Relaxed structures from a DFT study of a free-standing 0.48 nm diameter [100] nanowire of RhAl (Pm-3m); 4 atoms per repeat

They can include metastable forms, forms that only their symmetry keeps from distorting, and reference structures, such as a clean host or a free molecule. Many lattices were held, and may come from another functional.

A wire (2 Al and 2 Rh atoms), relaxed in PBEsol:
4
Lattice="2.9774 0 0 0 14 0 0 -7 12.1244" pbc="T F F"
Rh 0.026 3.443 4.634
Al 1.516 4.798 6.011
Al 1.513 2.203 6.113
Rh 0.025 3.557 7.491

A wire (2 Al and 2 Rh atoms), relaxed in r2SCAN:
4
Lattice="2.9774 0 0 0 14 0 0 -7 12.1244" pbc="T F F"
Rh 0 3.5 4.638
Al 1.489 2.196 6.062
Al 1.489 4.804 6.062
Rh 0 3.5 7.486

A wire (2 Al and 2 Rh atoms, net moment 0.9 μB), relaxed in r2SCAN:
4
Lattice="2.9774 0 0 0 14 0 0 -7 12.1244" pbc="T F F"
Rh 0 3.5 4.624
Al 1.489 2.199 6.062
Al 1.489 4.801 6.062
Rh 0 3.5 7.501
